Relaxed surfaces of Au2Pt3Ru2 (Pnma)

Miller indices refer to the conventional cell with roughly a = 32.2 Å, b = 2.8 Å, c = 4.8 Å. A slab's termination, or an adsorbate's site, needn't be the most stable one. Unless it was free, the lattice is the bulk crystal's, which may come from another functional.

A (100) slab with F added as an adsorbate (Au32FPt48Ru32), relaxed in r2SCAN with the first 56 atoms held:
113
Lattice="5.5438 4.7913 0 -5.5438 4.7913 0 0 0 44.3455" pbc="T T F"
Au -0.693 2.781 5.899
Au 2.079 2.781 5.899
Au -4.851 5.175 5.946
Au -2.079 5.175 5.946
Au 0.693 5.175 5.946
Au 3.465 5.175 5.946
Au -0.693 7.573 5.899
Au 2.079 7.573 5.899
Pt -0.693 1.18 8.408
Pt -2.079 3.588 8.429
Pt 0.693 3.588 8.429
Pt 3.465 3.588 8.429
Pt -3.465 5.971 8.408
Pt -0.693 5.971 8.408
Pt 2.079 5.971 8.408
Pt 0.693 8.379 8.429
Pt -2.079 1.993 10.697
Pt 0.693 1.993 10.697
Ru -3.465 4.388 10.731
Ru -0.693 4.388 10.731
Ru 2.079 4.388 10.731
Ru 4.851 4.388 10.731
Pt -2.079 6.784 10.697
Pt 0.693 6.784 10.697
Ru -0.693 2.797 12.831
Ru 2.079 2.797 12.831
Ru -4.851 5.176 12.782
Ru -2.079 5.176 12.782
Ru 0.693 5.176 12.782
Ru 3.465 5.176 12.782
Ru -0.693 7.589 12.831
Ru 2.079 7.589 12.831
Ru -2.079 1.997 14.886
Ru 0.693 1.997 14.886
Pt -3.465 4.392 14.931
Pt -0.693 4.392 14.931
Pt 2.079 4.392 14.931
Pt 4.851 4.392 14.931
Ru -2.079 6.789 14.886
Ru 0.693 6.789 14.886
Pt -0.693 1.193 17.194
Pt -2.079 3.576 17.218
Pt 0.693 3.576 17.218
Pt 3.465 3.576 17.218
Pt -3.465 5.984 17.194
Pt -0.693 5.984 17.194
Pt 2.079 5.984 17.194
Pt 0.693 8.367 17.218
Au -0.693 2.787 19.651
Au 2.079 2.787 19.651
Au -4.851 5.185 19.659
Au -2.079 5.185 19.659
Au 0.693 5.185 19.659
Au 3.465 5.185 19.659
Au -0.693 7.579 19.651
Au 2.079 7.579 19.651
Au -2.079 2.009 22.187
Au 0.693 2.009 22.189
Au -3.465 4.402 22.184
Au -0.693 4.402 22.184
Au 2.079 4.402 22.184
Au 4.851 4.402 22.184
Au -2.079 6.8 22.187
Au 0.693 6.799 22.188
Pt -0.694 1.211 24.622
Pt -2.079 3.59 24.646
Pt 0.693 3.591 24.648
Pt 3.465 3.59 24.646
Pt -3.464 6.002 24.622
Pt -0.694 6.001 24.623
Pt 2.079 6.001 24.623
Pt 0.693 8.382 24.644
Pt -4.851 5.179 26.906
Pt -2.08 5.179 26.912
Pt 0.693 5.178 26.912
Pt 3.466 5.179 26.912
Ru -0.694 7.574 26.949
Ru 2.08 7.574 26.949
Ru -0.692 2.783 26.955
Ru 2.078 2.783 26.955
Ru -2.079 1.989 29.006
Ru 0.693 1.986 29.007
Ru -2.079 6.78 29.006
Ru 0.693 6.782 28.999
Ru -3.466 4.39 29.057
Ru -0.692 4.392 29.059
Ru 2.078 4.392 29.059
Ru 4.852 4.39 29.057
Ru -4.851 5.181 31.104
Ru -2.076 5.184 31.109
Ru 0.693 5.17 31.114
Ru 3.462 5.184 31.109
Pt -0.692 7.577 31.138
Pt 2.078 7.577 31.138
Pt -0.704 2.788 31.151
Pt 2.089 2.788 31.151
Pt -0.689 1.195 33.403
Pt -2.087 3.607 33.444
Pt 0.693 3.602 33.429
Pt 3.473 3.607 33.444
Pt -3.469 5.986 33.403
Pt -0.695 5.981 33.399
Pt 2.081 5.981 33.399
Pt 0.693 8.39 33.415
Au -3.417 4.332 35.836
Au 4.803 4.332 35.836
Au -2.074 1.945 35.902
Au 0.693 1.988 35.871
Au -0.68 4.36 35.918
Au 2.066 4.36 35.918
Au -2.083 6.736 35.902
Au 0.693 6.735 35.868
F -4.851 4.71 37.605

A (100) slab with F added as an adsorbate (Au32FPt48Ru32), relaxed in r2SCAN with the first 56 atoms held:
113
Lattice="5.5438 4.7913 0 -5.5438 4.7913 0 0 0 44.3455" pbc="T T F"
Au -0.693 2.781 5.899
Au 2.079 2.781 5.899
Au -4.851 5.175 5.946
Au -2.079 5.175 5.946
Au 0.693 5.175 5.946
Au 3.465 5.175 5.946
Au -0.693 7.573 5.899
Au 2.079 7.573 5.899
Pt -0.693 1.18 8.408
Pt -2.079 3.588 8.429
Pt 0.693 3.588 8.429
Pt 3.465 3.588 8.429
Pt -3.465 5.971 8.408
Pt -0.693 5.971 8.408
Pt 2.079 5.971 8.408
Pt 0.693 8.379 8.429
Pt -2.079 1.993 10.697
Pt 0.693 1.993 10.697
Ru -3.465 4.388 10.731
Ru -0.693 4.388 10.731
Ru 2.079 4.388 10.731
Ru 4.851 4.388 10.731
Pt -2.079 6.784 10.697
Pt 0.693 6.784 10.697
Ru -0.693 2.797 12.831
Ru 2.079 2.797 12.831
Ru -4.851 5.176 12.782
Ru -2.079 5.176 12.782
Ru 0.693 5.176 12.782
Ru 3.465 5.176 12.782
Ru -0.693 7.589 12.831
Ru 2.079 7.589 12.831
Ru -2.079 1.997 14.886
Ru 0.693 1.997 14.886
Pt -3.465 4.392 14.931
Pt -0.693 4.392 14.931
Pt 2.079 4.392 14.931
Pt 4.851 4.392 14.931
Ru -2.079 6.789 14.886
Ru 0.693 6.789 14.886
Pt -0.693 1.193 17.194
Pt -2.079 3.576 17.218
Pt 0.693 3.576 17.218
Pt 3.465 3.576 17.218
Pt -3.465 5.984 17.194
Pt -0.693 5.984 17.194
Pt 2.079 5.984 17.194
Pt 0.693 8.367 17.218
Au -0.693 2.787 19.651
Au 2.079 2.787 19.651
Au -4.851 5.185 19.659
Au -2.079 5.185 19.659
Au 0.693 5.185 19.659
Au 3.465 5.185 19.659
Au -0.693 7.579 19.651
Au 2.079 7.579 19.651
Au -2.079 2.002 22.189
Au 0.693 2.002 22.189
Au -3.465 4.396 22.184
Au -0.693 4.396 22.185
Au 2.079 4.396 22.184
Au 4.851 4.396 22.185
Au -2.079 6.794 22.189
Au 0.693 6.794 22.189
Pt -0.693 1.205 24.624
Pt -2.079 3.584 24.647
Pt 0.693 3.584 24.647
Pt 3.465 3.584 24.648
Pt -3.464 5.995 24.623
Pt -0.693 5.996 24.625
Pt 2.078 5.995 24.623
Pt 0.693 8.376 24.648
Ru -0.693 2.777 26.95
Pt -4.851 5.173 26.911
Pt -2.08 5.174 26.91
Pt 0.694 5.174 26.91
Pt 3.465 5.173 26.911
Ru 2.08 2.778 26.955
Ru -0.693 7.569 26.958
Ru 2.078 7.569 26.955
Ru -2.077 1.982 29.005
Ru 0.691 1.982 29.005
Ru -2.077 6.771 29.007
Ru 0.691 6.771 29.007
Ru -3.463 4.389 29.057
Ru -0.693 4.385 29.058
Ru 2.077 4.389 29.057
Ru 4.851 4.388 29.058
Pt -0.693 2.778 31.138
Pt 2.078 2.78 31.14
Ru -4.85 5.173 31.104
Ru -2.096 5.175 31.113
Ru 0.71 5.175 31.113
Ru 3.464 5.173 31.104
Pt 2.08 7.572 31.14
Pt -0.693 7.55 31.158
Pt -0.693 1.201 33.404
Pt -2.081 3.607 33.42
Pt 0.695 3.607 33.42
Pt 3.468 3.61 33.422
Pt -3.466 5.998 33.408
Pt -0.693 5.983 33.433
Pt 2.081 5.998 33.408
Pt 0.69 8.401 33.422
Au -3.466 4.458 35.849
Au -0.693 4.519 35.825
Au 2.08 4.458 35.849
Au -2.105 2.04 35.888
Au 0.719 2.04 35.888
Au 4.851 4.457 35.884
Au -2.08 6.878 35.947
Au 0.694 6.878 35.947
F -0.693 3.16 37.622

A (100) slab with F added as an adsorbate (Au32FPt48Ru32), relaxed in r2SCAN with the first 56 atoms held:
113
Lattice="5.5438 4.7913 0 -5.5438 4.7913 0 0 0 44.3455" pbc="T T F"
Au -0.693 2.781 5.899
Au 2.079 2.781 5.899
Au -4.851 5.175 5.946
Au -2.079 5.175 5.946
Au 0.693 5.175 5.946
Au 3.465 5.175 5.946
Au -0.693 7.573 5.899
Au 2.079 7.573 5.899
Pt -0.693 1.18 8.408
Pt -2.079 3.588 8.429
Pt 0.693 3.588 8.429
Pt 3.465 3.588 8.429
Pt -3.465 5.971 8.408
Pt -0.693 5.971 8.408
Pt 2.079 5.971 8.408
Pt 0.693 8.379 8.429
Pt -2.079 1.993 10.697
Pt 0.693 1.993 10.697
Ru -3.465 4.388 10.731
Ru -0.693 4.388 10.731
Ru 2.079 4.388 10.731
Ru 4.851 4.388 10.731
Pt -2.079 6.784 10.697
Pt 0.693 6.784 10.697
Ru -0.693 2.797 12.831
Ru 2.079 2.797 12.831
Ru -4.851 5.176 12.782
Ru -2.079 5.176 12.782
Ru 0.693 5.176 12.782
Ru 3.465 5.176 12.782
Ru -0.693 7.589 12.831
Ru 2.079 7.589 12.831
Ru -2.079 1.997 14.886
Ru 0.693 1.997 14.886
Pt -3.465 4.392 14.931
Pt -0.693 4.392 14.931
Pt 2.079 4.392 14.931
Pt 4.851 4.392 14.931
Ru -2.079 6.789 14.886
Ru 0.693 6.789 14.886
Pt -0.693 1.193 17.194
Pt -2.079 3.576 17.218
Pt 0.693 3.576 17.218
Pt 3.465 3.576 17.218
Pt -3.465 5.984 17.194
Pt -0.693 5.984 17.194
Pt 2.079 5.984 17.194
Pt 0.693 8.367 17.218
Au -0.693 2.787 19.651
Au 2.079 2.787 19.651
Au -4.851 5.185 19.659
Au -2.079 5.185 19.659
Au 0.693 5.185 19.659
Au 3.465 5.185 19.659
Au -0.693 7.579 19.651
Au 2.079 7.579 19.651
Au -2.079 2.006 22.185
Au 0.693 2.006 22.185
Au -3.465 4.399 22.181
Au -0.693 4.399 22.182
Au 2.079 4.399 22.181
Au 4.851 4.399 22.181
Au -2.079 6.797 22.185
Au 0.693 6.797 22.185
Pt -0.693 1.208 24.616
Pt -2.08 3.589 24.643
Pt 0.694 3.589 24.643
Pt 3.464 3.589 24.641
Pt -3.465 6 24.619
Pt -0.693 5.999 24.619
Pt 2.079 6 24.619
Pt 0.693 8.38 24.641
Ru -0.693 2.78 26.944
Ru 2.077 2.782 26.95
Pt -4.851 5.177 26.904
Pt -2.08 5.178 26.908
Pt 0.694 5.178 26.908
Pt 3.465 5.177 26.904
Ru -0.693 7.572 26.943
Ru 2.081 7.574 26.95
Ru -2.073 1.984 29.001
Ru 0.687 1.984 29.001
Ru -2.075 6.779 28.997
Ru 0.689 6.779 28.997
Ru -3.464 4.393 29.055
Ru -0.693 4.387 29.054
Ru 2.078 4.393 29.055
Ru 4.851 4.386 29.055
Pt -0.693 2.782 31.133
Pt 2.088 2.786 31.14
Ru -4.848 5.18 31.102
Ru -2.084 5.173 31.111
Ru 0.698 5.173 31.111
Ru 3.462 5.18 31.102
Pt -0.693 7.572 31.137
Pt 2.07 7.578 31.14
Pt -0.693 1.198 33.393
Pt -2.078 3.602 33.422
Pt 0.692 3.602 33.422
Pt 3.471 3.607 33.432
Pt -3.466 5.99 33.401
Pt -0.693 5.985 33.396
Pt 2.08 5.99 33.401
Pt 0.687 8.398 33.432
Au 4.851 4.382 35.838
Au -2.102 2.04 35.878
Au 0.716 2.04 35.878
Au -3.463 4.42 35.863
Au -0.693 4.419 35.886
Au 2.077 4.42 35.863
Au -2.076 6.793 35.918
Au 0.69 6.793 35.918
F -0.693 1.009 37.641
